Relaxed structures: MnSi on amorphous ZrO2

The learned potential PET-MAD made the oxide and the electrode by melting and quenching. DFT then relaxed the atoms toward forces of 0.1 eV/Å.

A periodic stack of oxide and electrode (Mn47O84Si46Zr42), relaxed in r2SCAN:
219
Lattice="10.5 0 0 0 10.5 0 0 0 27.4381" pbc="T T T"
Zr 3.267 2.283 0.06
Zr 0.928 6.076 0.416
O 3.069 7.356 0.354
Zr 9.255 9.363 0.578
O 7.846 7.718 0.78
Zr 9.883 2.408 0.89
O 3.27 0.332 1.099
Zr 6.671 1.119 1.11
O 0.322 4.305 1.15
O 0.092 0.421 1.288
O 5.064 2.688 1.264
O 0.057 7.793 1.279
O 7.84 2.889 1.463
O 5.046 8.564 1.589
Zr 6.608 4.552 1.843
O 4.777 5.729 1.848
O 7.696 9.959 1.846
O 2.398 2.545 2.048
O 1.929 6.051 2.281
Zr 1.754 0.242 2.492
Zr 6.899 8.123 2.487
O 2.334 8.812 2.462
Zr 3.712 7.306 2.725
O 7.476 6.037 2.88
O 10.195 2.616 3.021
O 5.879 0.96 3.108
Zr 1.18 4.138 3.166
Zr 4.25 2.43 3.259
Zr 0.678 7.683 3.333
O 5.816 3.861 3.629
O 10.383 5.748 3.697
O 8.686 8.163 3.682
O 0.377 9.727 3.796
O 5.372 7.753 4.021
O 2.888 0.927 4.081
O 3.063 4.006 4.091
O 8.562 0.769 4.34
O 2.372 7.272 4.497
Zr 8.677 6.289 4.646
O 8.43 4.259 4.874
Zr 9.441 2.532 4.997
Zr 6.547 0.735 5.072
O 0.76 3.462 5.193
Zr 9.433 9.621 5.248
O 4.891 2.104 5.271
Zr 6.304 4.053 5.564
O 10.307 7.699 5.573
O 7.448 9.342 5.742
O 6.941 6.212 5.811
Zr 3.313 0.585 6.023
O 7.383 2.332 6.036
O 5.068 10.07 6.027
Zr 2.785 3.944 6.12
Zr 5.761 7.978 6.081
O 4.638 4.585 6.442
Zr 1.995 7.758 6.445
O 1.906 9.723 6.372
O 9.898 0.796 6.646
O 3.94 7.643 6.681
O 2.723 2.202 6.999
O 1.808 5.551 7.013
Si 10.124 0.864 8.304
Si 1.91 5.802 8.65
Si 6.166 7.572 9.138
Si 1.199 2.105 9.582
Si 9.919 6.742 9.588
Si 3.866 6.76 9.715
Si 10.454 9.341 9.694
Si 4.037 4.317 9.814
Mn 1.555 7.668 9.784
Si 2.575 9.687 9.941
Si 3.511 1.372 9.981
Si 8.802 1.906 10.127
Si 8.363 8.52 10.199
Si 1.336 4.369 10.298
Si 6.376 4.576 10.277
Mn 7.783 6.348 10.592
Si 4.934 10.21 10.609
Si 7.272 0.561 11.412
Mn 10.491 2.855 11.396
Mn 2.858 3.037 11.381
Mn 3.813 8.355 11.438
Mn 6.494 8.846 11.379
Si 0.296 0.657 11.534
Si 5.757 6.656 11.548
Si 9.436 4.984 11.627
Mn 7.732 3.274 11.686
Mn 1.243 9.13 11.846
Mn 3.865 5.504 11.892
Mn 10.177 7.198 11.928
Mn 3.022 0.311 12.121
Si 2.029 6.936 12.051
Mn 9.115 9.628 12.101
Si 5.029 3.377 12.222
Mn 1.262 4.789 12.545
Si 7.921 7.561 12.621
Mn 9.035 1.466 12.975
Mn 4.936 10.053 13.028
Mn 6.565 1.941 13.122
Si 1.375 2.225 13.297
Mn 5.005 7.547 13.5
Mn 9.705 3.579 13.572
Mn 3.044 8.82 13.592
Mn 7.27 10.153 13.664
Mn 0.785 10.36 13.667
Mn 3.845 1.792 13.772
Mn 3.115 3.905 13.754
Si 4.909 5.292 13.941
Si 9.915 5.966 13.918
Si 7.448 3.999 13.966
Si 0.896 7.998 14.043
Mn 2.737 6.317 14.274
Mn 9.145 8.174 14.463
Si 9.292 0.002 14.729
Mn 2.659 0.314 14.831
Si 1.085 4.469 14.865
Si 6.75 8.117 14.892
Si 5.722 0.874 14.959
Mn 5.409 3.272 14.995
Mn 8.003 2.005 15.211
Mn 0.086 1.98 15.346
Mn 6.729 5.822 15.282
Mn 4.69 9.285 15.419
Mn 9.188 4.502 15.645
Mn 2.641 8.094 15.72
Si 4.686 6.841 15.817
Mn 2.837 3.042 15.85
Mn 0.687 9.657 15.982
Mn 7.409 10.033 15.975
Mn 0.456 6.627 16.076
Mn 2.924 5.236 16.349
Si 8.571 6.773 16.267
Mn 4.121 1.334 16.526
Mn 7.057 3.868 16.551
Si 9.335 0.651 17.037
Si 1.677 1.391 17.007
Mn 0.813 3.788 16.971
Mn 6.392 1.636 17.088
Mn 9.265 8.791 17.121
Mn 6.472 7.966 17.234
Si 4.687 3.601 17.273
Mn 2.839 9.959 17.294
Si 9.012 2.923 17.471
Si 5.297 10.104 17.533
Si 1.417 8.085 17.659
Si 6.317 5.814 17.793
Si 4.103 8.059 17.78
Si 9.78 5.245 17.952
Si 1.602 5.668 18.183
Si 7.498 9.978 18.323
Mn 6.616 3.735 18.532
Si 0.509 10.005 18.576
Mn 10.339 7.214 18.966
Si 8.064 7.635 19.029
O 6.316 3.533 20.465
O 7.135 7.742 20.477
O 4.254 5.22 20.812
O 0.649 7.217 20.935
Zr 7.043 10.019 20.979
Zr 6.222 5.907 21.065
O 5.122 10.354 21.122
O 3.204 1.984 21.249
O 8.182 5.146 21.164
O 7.764 1.308 21.264
O 1.616 4.758 21.423
Zr 10.177 5.463 21.449
Zr 0.355 9.259 21.538
Zr 2.813 6.511 21.611
O 1.097 0.569 21.704
Zr 4.649 3.294 21.684
O 10.027 3.288 21.75
O 2.508 8.727 21.814
Zr 7.96 3.155 21.892
Zr 3.379 0.032 22.104
O 8.79 9.397 22.067
O 4.945 7.162 22.297
Zr 1.481 2.722 22.36
O 6.176 4.637 22.728
O 3.273 3.818 23.094
O 5.543 2.292 23.335
O 10.019 5.901 23.386
O 2.534 6.422 23.557
O 0.254 8.738 23.59
O 2.461 1.126 23.716
O 4.729 9.881 23.739
O 8.295 3.216 23.943
Zr 8.666 9.361 24.129
Zr 5.055 7.861 24.191
O 0.967 3.535 24.288
O 7.127 7.949 24.334
O 7.264 0.272 24.496
O 9.924 0.576 24.708
Zr 6.104 4.073 24.686
Zr 1.498 7.767 24.834
Zr 2.717 4.503 24.891
Zr 5.175 1.038 24.974
Zr 9.689 4.797 25.04
O 7.643 5.357 25.064
O 4.669 5.561 25.079
O 3.372 8.311 25.293
Zr 1.395 0.653 25.39
Zr 8.415 1.764 25.417
O 4.077 2.922 25.561
O 1.287 5.933 25.757
O 6.539 2.442 25.911
O 3.439 0.511 26.09
O 8.903 8.722 26.116
O 1.195 9.324 26.17
Zr 7.602 7.002 26.318
O 9.482 3.208 26.42
O 5.524 7.702 26.417
O 9.521 6.077 26.653
O 1.336 1.997 26.896
O 5.681 0.13 27.058
O 2.966 4.556 27.133
Zr 4.483 5.985 27.247
O 8.522 0.888 27.349
Zr 4.001 9.268 27.301
O 6.461 5.32 27.383

A periodic stack of oxide and electrode (Mn47O84Si46Zr42), relaxed in r2SCAN:
219
Lattice="10.5 0 0 0 10.5 0 0 0 26.9937" pbc="T T T"
O 5.694 10.194 0.034
Zr 6.936 1.449 0.11
Zr 2.036 3.437 0.29
O 3.021 1.514 0.472
Zr 9.352 3.654 0.512
O 0.525 5.03 0.863
O 2.991 6.754 1.127
O 0.359 2.443 1.238
O 0.156 7.59 1.224
Zr 9.154 9.159 1.337
O 8.438 5.399 1.354
O 7.838 2.851 1.602
Zr 2.135 8.749 1.677
O 3.414 3.722 1.788
O 5.823 5.485 1.764
O 0.576 10.041 1.84
O 5.783 1.496 1.902
Zr 3.842 1.699 2.423
O 8.723 0.295 2.532
O 3.513 10.002 2.471
Zr 3.915 5.689 2.623
O 8.129 8.085 2.585
Zr 0.214 6.198 2.793
Zr 0.092 1.228 2.94
Zr 7.337 4.822 3.003
O 2.044 1.825 3.433
O 1.681 7.714 3.373
Zr 7.234 1.416 3.531
O 1.819 5.144 3.501
O 4.442 7.385 3.643
O 6.399 10.004 3.73
O 6.267 3.327 3.815
O 9.32 5.031 3.816
O 9.129 2.361 3.882
Zr 4.52 9.438 4.263
O 4.346 1.142 4.466
O 4.27 4.827 4.55
O 9.96 7.458 4.474
Zr 7.622 8.454 4.518
O 7.046 6.149 4.567
O 0.327 0.684 4.964
O 2.688 9.586 5.323
Zr 2.27 1.254 5.441
Zr 2.178 4.606 5.434
Zr 1.447 7.858 5.409
O 8.442 9.959 5.511
O 7.247 1.973 5.625
O 5.728 8.383 5.61
Zr 9.134 5.882 5.702
Zr 5.078 6.453 5.706
O 0.84 3.044 5.752
Zr 5.414 3.109 5.765
Zr 9.442 2.171 5.859
O 3 6.635 5.933
O 3.338 2.964 6.04
O 0.638 5.859 6.035
O 8.234 7.521 6.443
O 5.74 4.795 6.79
O 9.003 4.142 6.948
O 0.361 8.405 7.145
Zr 8.982 9.261 7.312
O 9.568 0.875 7.472
Si 2.598 0.533 8.373
Si 4.882 1.691 8.428
Si 9.189 4.087 8.684
Si 0.444 7.58 8.71
Mn 5.366 5.61 8.753
Si 9.416 1.671 8.954
Si 4.698 7.777 8.984
Si 3.551 4.174 9.097
Si 7.161 6.961 9.105
Si 1.093 5.217 9.251
Si 6.415 0.015 9.351
Si 2.368 8.682 9.493
Mn 4.304 9.993 9.679
Si 1.018 1.83 9.888
Mn 8.987 7.995 9.901
Mn 8.467 10.022 9.955
Mn 3.237 2.027 10.071
Mn 3.118 6.202 10.232
Mn 7.905 5.105 10.396
Si 5.934 3.984 10.453
Si 7.683 1.655 10.699
Si 9.882 6.038 10.805
Si 0.204 9.206 10.836
Mn 5.401 1.799 10.858
Mn 5.547 6.519 10.941
Mn 2.158 0.016 10.973
Mn 6.265 8.687 11.093
Mn 9.87 0.81 11.278
Mn 3.813 8.274 11.264
Si 2.925 3.904 11.396
Si 9.737 3.646 11.679
Si 7.787 6.977 11.693
Mn 1.104 5.183 11.911
Si 1.791 7.377 11.974
Si 4.767 10.253 12.023
Mn 1.268 2.408 12.09
Si 8.295 9.399 12.098
Mn 7.49 3.183 12.373
Mn 3.925 5.778 12.371
Mn 3.555 1.736 12.511
Mn 9.981 7.672 12.498
Mn 4.919 3.581 12.636
Mn 6.385 5.366 12.685
Si 0.938 0.098 12.938
Mn 8.948 5.338 13.023
Mn 2.833 9.277 13.054
Si 5.839 1.544 13.258
Mn 5.035 7.872 13.287
Si 9.706 1.798 13.378
Mn 7.376 7.86 13.791
Mn 6.481 9.893 13.834
Mn 2.661 4.007 13.852
Si 0.551 6.05 13.97
Mn 1.066 8.436 14.041
Mn 9.373 9.957 13.978
Mn 2.845 6.513 14.06
Si 1.964 1.8 14.233
Mn 0.364 3.713 14.152
Mn 4.194 0.04 14.355
Mn 8.601 3.464 14.577
Si 4.809 5.072 14.566
Si 7.744 1.194 14.693
Mn 6.39 3.316 14.74
Si 7.423 5.647 14.749
Si 9.414 7.656 14.821
Mn 4.236 2.579 14.874
Si 3.256 8.547 15.221
Mn 1.554 10.346 15.351
Mn 5.583 8.604 15.617
Mn 9.912 1.291 15.773
Mn 9.646 5.55 15.809
Mn 7.874 9.522 15.824
Mn 5.748 0.649 16.042
Si 1.508 5.007 15.99
Mn 1.188 7.439 16.029
Mn 3.591 6.231 16.137
Mn 1.798 2.674 16.249
Si 3.386 0.966 16.431
Mn 7.711 7.296 16.406
Si 10.255 9.39 16.362
Si 10.091 3.442 16.551
Mn 7.943 2.034 16.83
Si 3.614 3.962 16.811
Si 7.748 4.393 16.772
Si 5.696 6.47 16.802
Si 5.671 2.812 16.959
Si 1.094 0.914 17.496
Si 9.926 7.201 17.508
Si 3.014 7.903 17.56
Si 6.975 0.021 17.798
Si 4.481 9.807 17.771
Si 9.3 0.48 17.976
Mn 8.499 8.811 18.227
O 4.52 9.866 19.507
O 0.855 5.367 19.989
O 8.011 8.57 19.971
O 5.757 2.811 20.411
O 1.553 8.41 20.378
O 3.554 4.856 20.473
Zr 9.992 8.663 20.523
O 8.612 3.688 20.567
Zr 6.314 9.399 20.629
Zr 2.392 6.397 20.712
O 9.91 0.077 21.054
Zr 2.994 9.736 21.136
O 2.834 1.404 21.338
Zr 4.087 3.18 21.302
Zr 9.995 4.832 21.277
O 9.339 6.731 21.285
O 3.798 7.759 21.546
O 7.157 0.318 21.745
Zr 7.06 3.388 21.804
O 6.574 7.873 22.028
O 4.785 9.922 22.194
O 5.589 4.625 22.553
O 1.642 6.279 22.628
O 1.703 9.931 22.73
Zr 9.032 0.273 22.821
O 9.592 8.727 22.84
O 0.363 3.791 22.909
O 5.275 2.315 22.959
O 8.377 4.836 22.999
Zr 8.321 6.953 23.091
Zr 1.813 1.5 23.16
O 2.978 3.456 23.191
O 7.97 2.197 23.264
Zr 4.9 7.712 23.298
Zr 5.942 0.537 23.522
O 10.382 1.393 23.818
Zr 1.016 8.144 23.917
Zr 1.771 4.813 24.14
O 10.043 6.556 24.222
O 3.029 8.185 24.332
O 7.634 10.129 24.312
Zr 9.285 3.386 24.357
Zr 4.89 3.874 24.438
O 4.219 5.989 24.372
O 6.871 7.249 24.489
O 3.037 1.012 24.559
O 5.179 9.415 24.658
O 5.579 1.699 25.482
O 0.593 3.624 25.535
O 1.673 6.285 25.603
O 3.191 4.033 25.739
O 0.3 8.553 25.655
O 6.176 4.43 25.845
O 8.849 5.024 25.915
Zr 6.887 8.942 25.872
Zr 3.937 0.221 26.148
O 8.51 2.437 26.057
Zr 3.521 7.129 26.093
Zr 10.222 6.622 26.345
O 5.508 7.354 26.666
O 8.318 7.643 26.765
O 3.006 9.03 26.817
Zr 6.941 5.909 26.881
O 8.148 10.293 26.961

A periodic stack of oxide and electrode (Mn47O84Si46Zr42), relaxed in r2SCAN:
219
Lattice="10.5 0 0 0 10.5 0 0 0 26.8123" pbc="T T T"
Zr 7.789 2.676 0.033
O 2.964 2.162 0.113
O 9.76 3.331 0.232
Zr 3.812 4.166 0.323
O 0.573 0.9 0.576
O 1.481 8.071 0.74
O 5.999 9.629 0.838
O 7.668 6.384 1.03
O 2.916 10.2 0.954
O 8.193 0.955 1.053
O 9.055 9.055 1.281
O 10.404 5.928 1.361
O 3.475 5.632 1.603
Zr 5.52 6.597 1.806
O 4.859 1.111 1.885
O 7.427 3.41 1.909
O 1.517 3.388 1.975
Zr 2.694 1.427 2.212
Zr 9.758 0.304 2.288
Zr 10.02 4.073 2.253
O 4.267 8.131 2.371
O 4.089 3.333 2.489
Zr 8.922 7.335 2.48
Zr 2.253 8.565 2.687
O 6.828 7.913 2.882
Zr 5.535 9.764 2.882
O 1.235 10.44 2.911
Zr 5.987 2.663 3.081
O 9.837 2.173 3.291
O 0.247 8.058 3.264
Zr 2.648 4.64 3.43
O 8.872 5.36 3.373
O 5.652 5.642 3.489
O 3.636 10.317 3.625
O 6.71 0.833 3.701
O 2.472 6.62 3.802
O 9.113 10.053 4.072
O 2.234 2.126 4.246
O 0.609 4.413 4.2
O 8.646 7.498 4.722
Zr 6.391 6.947 4.898
O 6.016 3.237 4.987
O 6.11 9.114 4.988
Zr 0.285 2.493 5.155
O 2.101 8.796 5.219
Zr 10.467 8.76 5.206
Zr 2.631 0.361 5.329
Zr 9.456 5.593 5.296
Zr 7.598 10.371 5.396
O 3.159 4.663 5.465
O 0.643 0.533 5.687
O 9.221 3.592 5.919
O 0.441 6.845 5.933
Zr 2.741 6.799 5.871
O 4.674 7.03 5.902
O 7.447 5.524 6.004
O 7.554 1.466 6.495
O 3.648 1.466 6.583
Zr 7.176 3.403 6.56
O 9.093 9.48 6.688
O 1.345 3.044 7.059
Zr 3.501 3.38 7.07
O 5.562 3.178 7.942
Si 9.555 9.631 8.335
Si 2.466 5.865 8.639
Si 1.047 3.348 8.717
Si 0.022 6.016 9.14
Si 2.854 8.464 9.245
Si 9.715 1.592 9.286
Si 5.432 8.902 9.428
Si 8.002 5.532 9.514
Si 5.12 2.685 9.565
Mn 0.518 8.249 9.623
Si 7.854 8.754 9.602
Mn 9.497 3.855 9.725
Si 2.938 1.428 9.865
Mn 3.08 3.833 9.871
Si 4.859 5.576 10.231
Mn 6.702 7.013 10.482
Si 7.458 3.007 10.601
Si 10.488 10.262 10.819
Mn 0.917 2.11 10.887
Mn 2.554 6.604 10.878
Mn 2.224 10.007 10.98
Si 0.926 4.56 11.104
Mn 4.413 7.849 11.2
Mn 6.138 1.233 11.315
Mn 9.621 6.244 11.39
Mn 8.995 8.663 11.64
Mn 6.646 9.57 11.57
Mn 5.433 3.716 11.693
Si 9.472 3.127 11.908
Mn 7.744 4.915 11.929
Si 0.828 7.837 11.886
Si 4.352 10.28 11.893
Mn 3.425 2.021 12.026
Si 3.327 4.635 11.997
Mn 5.595 5.952 12.513
Si 8.605 0.296 12.663
Si 7.504 7.212 12.719
Si 1.809 0.715 13.038
Mn 7.406 2.393 12.989
Mn 2.771 8.98 13.026
Si 1.549 3.174 13.059
Mn 0.198 9.548 13.243
Mn 1.492 5.51 13.276
Si 3.493 6.809 13.259
Mn 5.308 8.596 13.334
Mn 9.632 4.833 13.509
Si 6.293 0.225 13.627
Mn 10.158 1.835 13.631
Si 5.092 2.348 13.591
Mn 9.769 7.168 13.638
Mn 4.08 4.453 14.089
Mn 8.065 9.054 14.14
Mn 7.005 4.905 14.284
Mn 3.952 0.3 14.394
Si 1.397 7.664 14.513
Si 5.45 6.721 14.689
Mn 7.916 1.116 15.038
Si 8.716 3.327 14.959
Mn 1.791 9.825 15.148
Si 9.817 10.328 15.08
Mn 0.762 3.565 15.239
Mn 3.713 8.444 15.236
Mn 6.397 3.063 15.513
Si 8.816 5.928 15.451
Mn 5.886 9.392 15.508
Si 2.131 1.563 15.568
Mn 3.13 6.212 15.588
Mn 0.615 5.806 15.675
Mn 4.371 2.395 15.897
Mn 9.771 8.091 15.938
Mn 9.993 1.818 16.237
Mn 2.543 3.871 16.312
Si 4.83 4.721 16.315
Si 7.554 7.949 16.326
Si 6.194 0.964 16.726
Mn 5.698 6.787 16.86
Mn 1.522 7.974 16.919
Mn 8.268 10.11 16.909
Mn 4.103 10.484 16.893
Mn 0.652 0.125 17.015
Si 7.244 4.829 16.955
Mn 8.073 2.464 17.119
Mn 9.692 4.242 17.069
Si 3.782 7.858 17.54
Si 1.933 5.684 17.634
Si 10.097 6.521 17.721
Si 1.192 2.559 17.808
Si 6.087 9.136 17.862
Si 3.778 2.005 18.069
Si 10.081 8.966 18.171
Si 2.39 9.815 18.204
Si 9.331 0.899 18.5
Si 9.817 3.163 19.171
O 1.929 5.649 19.316
O 4.5 2.225 19.594
O 9.956 8.657 19.886
O 2.519 10.067 19.879
Zr 4.701 10.216 20.097
Zr 3.382 6.717 20.341
O 4.876 5.362 20.621
O 4.567 8.298 20.67
Zr 0.099 6.5 20.772
Zr 5.319 3.487 21.124
O 7.253 3.719 21.093
O 1.693 7.714 21.128
O 6.52 10.34 21.145
O 7.242 7.533 21.189
Zr 8.223 9.245 21.191
Zr 0.985 9.766 21.198
O 1.398 1.57 21.649
O 1.522 5.037 21.835
O 9.767 0.089 21.909
Zr 0.375 3.356 21.885
O 9.525 5.081 21.877
O 4.189 0.438 22.052
O 9.826 7.865 22.278
Zr 5.854 6.838 22.382
O 3.675 6.54 22.531
O 3.848 3.141 22.607
Zr 7.946 4.284 22.865
O 1.993 9.739 22.916
O 6.457 2.029 23.025
O 5.83 4.713 23.012
Zr 5.854 0.03 23.244
Zr 2.66 1.356 23.214
O 9.389 2.73 23.161
O 7.913 9.667 23.286
O 5.083 8.449 23.445
Zr 2.841 4.837 23.507
O 7.603 6.371 23.645
Zr 2.986 8.157 23.843
Zr 9.43 0.73 23.871
O 1.546 3.247 23.888
Zr 9.278 7.883 24.246
Zr 5.496 3.049 24.479
O 4.275 1.319 24.561
O 0.975 0.975 24.769
O 2.545 6.401 24.804
O 0.869 8.102 24.952
O 7.42 4.012 25.123
O 3.981 4.187 25.08
O 8.194 1.312 25.333
O 9.606 9.697 25.323
O 6.105 10.342 25.297
O 3.198 9.514 25.372
O 9.601 6.207 25.462
O 7.616 8.006 25.609
Zr 7.387 6.035 25.918
Zr 1.042 2.611 26.226
Zr 1.343 9.725 26.276
O 1.783 4.531 26.42
Zr 0.912 6.404 26.419
O 5.663 2.483 26.514
Zr 7.758 9.89 26.488
Zr 4.587 0.43 26.597
O 5.519 5.517 26.777

A periodic stack of oxide and electrode (Mn47O84Si46Zr42), relaxed in r2SCAN:
219
Lattice="10.5 0 0 0 10.5 0 0 0 26.6032" pbc="T T T"
O 8.101 2.642 0.063
Zr 6.649 8.262 0.066
Zr 2.994 9.149 0.077
O 7.571 10.069 0.133
Zr 6.245 1.273 0.294
Zr 3.692 5.663 0.289
O 1.696 5.659 0.466
O 9.94 1.019 0.956
O 10.496 3.488 1.102
O 7.757 6.906 1.167
O 3.376 7.565 1.302
O 2.131 10.236 1.519
O 9.839 8.982 1.599
O 2.923 3.774 1.726
O 4.782 0.955 1.807
O 10.268 6.282 1.81
O 7.462 4.206 1.981
O 4.95 5.721 2.024
O 5.752 8.709 2.029
Zr 8.784 2.587 2.097
O 7.237 1.242 2.169
Zr 1.055 4.737 2.23
Zr 0.442 0.007 2.526
Zr 8.896 7.513 2.747
Zr 3.52 2.158 2.78
Zr 4.389 7.43 3.067
Zr 6.086 10.4 3.319
Zr 6.168 4.795 3.426
O 1.715 1.555 3.55
O 9.65 1.349 3.615
O 9.822 3.929 3.559
O 5.011 3.163 3.675
O 2.458 7.022 3.867
O 7.838 9.11 3.859
O 7.438 6.408 3.959
O 1.858 4.198 4.277
O 0.082 9.432 4.292
O 9.954 6.753 4.532
O 5.196 8.786 4.544
O 4.538 0.799 4.572
O 4.81 5.976 4.639
Zr 0.402 2.676 4.74
O 7.115 0.91 4.913
O 7.135 3.855 5.038
Zr 1.215 7.823 5.144
Zr 8.889 10.482 5.245
Zr 8.761 5.208 5.344
Zr 3.213 5.101 5.539
Zr 5.666 2.374 5.657
Zr 7.03 7.845 5.655
O 2.46 9.243 5.792
O 4.009 3.424 6.09
Zr 4.274 9.777 6.204
O 9.963 1.529 6.289
O 10.041 3.947 6.281
O 8.316 9.096 6.463
O 7.829 6.308 6.596
O 1.844 6.398 6.564
O 5.509 8.235 6.954
O 5.349 0.89 7.121
Si 9.822 2.761 7.559
Si 2.08 5.809 8.24
Si 5.436 4.363 8.734
Si 5.263 8.469 8.709
Si 5.879 0.352 8.757
Si 7.901 3.084 8.948
Si 1.235 3.406 8.852
Si 1.635 0.414 9.095
Si 9.82 0.262 9.156
Si 2.891 8.667 9.207
Si 4.424 2.365 9.439
Mn 4.125 6.226 9.408
Si 0.015 6.056 9.479
Si 8.433 6.966 10.018
Mn 7.663 1.015 10.076
Mn 2.436 2.226 10.444
Mn 1.931 6.882 10.441
Mn 6.234 7.176 10.394
Mn 10.056 2.331 10.5
Si 2.878 4.627 10.493
Mn 8.865 4.623 10.521
Mn 6.649 5.13 10.572
Mn 10.36 8.273 10.661
Si 6.478 9.432 10.886
Mn 5.179 0.925 11.04
Mn 0.684 4.426 11.025
Mn 4.155 8.539 11.12
Si 3.018 0.05 11.216
Si 8.954 9.998 11.154
Mn 0.701 0.264 11.333
Mn 4.779 3.729 11.284
Mn 7.589 2.795 11.425
Si 4.519 6.129 11.793
Mn 10.126 6.507 11.994
Si 1.708 8.659 11.992
Mn 8.126 8.125 12.127
Si 1.236 2.595 12.368
Si 7.932 5.826 12.385
Si 1.958 6.115 12.521
Mn 7.351 0.377 12.609
Mn 9.481 1.358 12.551
Si 9.506 3.785 12.627
Si 5.76 2.363 12.862
Mn 5.896 7.567 12.92
Si 4.859 9.825 12.879
Mn 3.54 1.63 13.048
Mn 6.159 4.724 13.23
Mn 10.084 9.3 13.189
Si 3.68 4.144 13.492
Mn 3.423 7.816 13.474
Si 1.243 0.527 13.709
Mn 1.022 4.612 13.821
Mn 7.712 2.714 14.036
Mn 7.582 8.904 14.069
Si 9.556 7.209 14.221
Mn 10.277 2.295 14.416
Mn 5.938 0.62 14.466
Mn 2.256 2.55 14.478
Si 1.44 8.79 14.532
Mn 9.022 4.967 14.587
Si 6.938 6.522 14.634
Mn 8.464 0.521 14.703
Mn 3.418 10.252 14.695
Si 2.38 6.204 14.838
Mn 4.675 5.964 14.878
Mn 5.2 8.637 14.94
Mn 5.091 3.136 15.079
Mn 6.983 4.441 15.8
Mn 9.541 8.955 15.764
Si 0.49 3.962 15.934
Si 6.927 2.045 16.23
Mn 2.956 8.044 16.174
Si 10.133 0.58 16.311
Mn 9.042 2.771 16.264
Mn 2.761 4.339 16.284
Mn 0.549 6.246 16.287
Mn 8.199 7.188 16.329
Si 7.144 9.563 16.259
Mn 5.245 0.493 16.423
Si 3.581 2.089 16.407
Mn 1.36 1.908 16.73
Mn 5.676 6.92 16.71
Si 4.943 4.655 16.92
Si 0.838 8.441 16.94
Si 2.704 10.386 16.91
Si 8.939 5.011 17.054
Si 4.777 8.953 17.306
Si 2.601 6.224 17.788
Mn 6.832 5.782 18.015
Si 10.168 2.425 18.143
Si 7.022 8.121 18.293
Si 2.041 3.408 18.383
Si 0.402 5.417 18.446
O 7.256 1.59 19.789
O 10.149 2.134 19.798
O 6.689 5.188 19.871
O 10.401 5.955 20.045
O 10.404 9.428 19.966
O 2.396 0.611 20.336
O 4.693 3.221 20.29
O 4.578 7.728 20.368
Zr 7.18 10.221 20.426
O 5.242 10.278 20.416
Zr 6.662 3.253 20.582
Zr 6.497 6.932 20.774
Zr 0.11 3.921 20.881
Zr 3.247 6.343 20.965
Zr 10.266 7.794 20.953
Zr 0.386 0.539 21.058
Zr 3.117 2.479 21.067
Zr 3.568 9.599 21.144
O 1.944 7.916 21.182
O 8.151 8.308 21.233
O 2.166 4.544 21.356
O 8.557 3.867 21.486
O 8.898 0.529 21.698
O 1.072 2.283 22.106
O 5.057 5.936 22.098
O 3.828 0.685 22.564
O 6.37 2.655 22.573
O 6.687 10.021 22.661
O 1.345 10.129 22.697
O 10.484 4.858 22.774
O 7.628 6.46 22.836
O 2.808 6.451 23.04
O 10.206 8.036 22.965
O 4.063 8.583 22.989
O 3.365 3.141 23.096
Zr 7.857 1.273 23.26
Zr 8.494 4.695 23.382
Zr 8.112 8.483 23.43
Zr 1.886 4.666 23.565
Zr 1.755 8.177 23.791
Zr 2.101 1.283 23.972
Zr 4.795 6.702 24.033
O 9.014 2.713 24.095
Zr 4.893 10.177 24.127
Zr 5.061 3.085 24.344
O 8.742 10.243 24.346
O 6.71 4.449 24.511
O 6.216 8.299 24.517
O 0.962 6.286 24.658
O 2.759 9.855 24.747
O 6.324 1.24 24.762
O 1.321 3.191 24.882
O 3.877 4.867 24.913
O 3.869 1.534 25.056
O 0.451 0.814 25.245
O 3.375 7.424 25.376
O 8.747 7.947 25.535
O 9.06 5.076 25.614
Zr 10.141 2.581 25.842
O 0.846 8.554 25.89
O 5.707 6.316 26.124
Zr 9.645 9.859 26.156
Zr 10.38 6.622 26.258
O 4.953 9.777 26.254
O 5.576 3.271 26.523
Zr 7.149 4.734 26.527
